Relaxed structures: RbYCdN2

In RbYCdN2, every Rb atom was replaced by Na, K, Cs or Tl. Each began in the structure of RbYCdN2, and the atoms and the lattice relaxed within its symmetry.

RbYCdN2 (P-4m2), relaxed in AM05 (VASP):
{"group": "P-4m2", "cell": {"a": 4.169, "c": 6.669}, "sites": [["Cd", "1a", 0, 0, 0], ["N", "2g", 0, 0.5, 0.8511], ["Rb", "1d", 0, 0, 0.5], ["Y", "1b", 0.5, 0.5, 0]]}

RbYCdN2 (P-4m2), relaxed in LDA (CP2K):
{"group": "P-4m2", "cell": {"a": 4.129, "c": 6.495}, "sites": [["Cd", "1a", 0, 0, 0], ["N", "2g", 0, 0.5, 0.8478], ["Rb", "1d", 0, 0, 0.5], ["Y", "1b", 0.5, 0.5, 0]]}

NaYCdN2 (P-4m2), unstable to distortion according to a learned potential, relaxed in AM05 (VASP):
{"group": "P-4m2", "cell": {"a": 4.136, "c": 5.806}, "sites": [["Cd", "1a", 0, 0, 0], ["N", "2g", 0, 0.5, 0.8263], ["Na", "1d", 0, 0, 0.5], ["Y", "1b", 0.5, 0.5, 0]]}

NaYCdN2 (P-4m2), unstable to distortion according to a learned potential, relaxed in LDA (CP2K):
{"group": "P-4m2", "cell": {"a": 4.103, "c": 5.604}, "sites": [["Cd", "1a", 0, 0, 0], ["N", "2g", 0, 0.5, 0.8222], ["Na", "1d", 0, 0, 0.5], ["Y", "1b", 0.5, 0.5, 0]]}

KYCdN2 (P-4m2), relaxed in AM05 (VASP):
{"group": "P-4m2", "cell": {"a": 4.156, "c": 6.416}, "sites": [["Cd", "1a", 0, 0, 0], ["K", "1d", 0, 0, 0.5], ["N", "2g", 0, 0.5, 0.844], ["Y", "1b", 0.5, 0.5, 0]]}

KYCdN2 (P-4m2), relaxed in LDA (CP2K):
{"group": "P-4m2", "cell": {"a": 4.116, "c": 6.219}, "sites": [["Cd", "1a", 0, 0, 0], ["K", "1d", 0, 0, 0.5], ["N", "2g", 0, 0.5, 0.8396], ["Y", "1b", 0.5, 0.5, 0]]}

CsYCdN2 (P-4m2), relaxed in AM05 (VASP):
{"group": "P-4m2", "cell": {"a": 4.181, "c": 6.943}, "sites": [["Cd", "1a", 0, 0, 0], ["Cs", "1d", 0, 0, 0.5], ["N", "2g", 0, 0.5, 0.8579], ["Y", "1b", 0.5, 0.5, 0]]}

CsYCdN2 (P-4m2), relaxed in LDA (CP2K):
{"group": "P-4m2", "cell": {"a": 4.141, "c": 6.788}, "sites": [["Cd", "1a", 0, 0, 0], ["Cs", "1d", 0, 0, 0.5], ["N", "2g", 0, 0.5, 0.8554], ["Y", "1b", 0.5, 0.5, 0]]}

TlYCdN2 (Pmm2), unstable to distortion according to a learned potential, relaxed in AM05 (VASP):
{"group": "Pmm2", "cell": {"a": 4.197, "b": 4.201, "c": 6.128}, "sites": [["Cd", "1a", 0, 0, 0.9994], ["N", "1b", 0, 0.5, 0.845], ["N", "1c", 0.5, 0, 0.1554], ["Tl", "1a", 0, 0, 0.4996], ["Y", "1d", 0.5, 0.5, 0.0005]]}

KYCdN2 (Pmm2), held on the lattice of RbYCdN2, relaxed in PBEsol (Quantum ESPRESSO):
{"group": "Pmm2", "cell": {"a": 4.162, "b": 4.162, "c": 6.601}, "sites": [["Cd", "1a", 0, 0, 0.9997], ["K", "1a", 0, 0, 0.4996], ["N", "1b", 0, 0.5, 0.8481], ["N", "1c", 0.5, 0, 0.1523], ["Y", "1d", 0.5, 0.5, 0.0003]]}

KYCdN2 (started in Pmm2), held on the lattice of RbYCdN2, relaxed in AM05 (VASP):
{"group": "P-4m2", "cell": {"a": 4.169, "c": 6.67}, "sites": [["Cd", "1d", 0, 0, 0.5], ["K", "1a", 0, 0, 0], ["N", "2g", 0, 0.5, 0.3496], ["Y", "1c", 0.5, 0.5, 0.5]]}

KYCdN2 (started in Pmm2), held on the lattice of RbYCdN2, relaxed in LDA (CP2K):
{"group": "P-4m2", "cell": {"a": 4.13, "c": 6.495}, "sites": [["Cd", "1d", 0, 0, 0.5], ["K", "1a", 0, 0, 0], ["N", "2g", 0, 0.5, 0.3461], ["Y", "1c", 0.5, 0.5, 0.5]]}
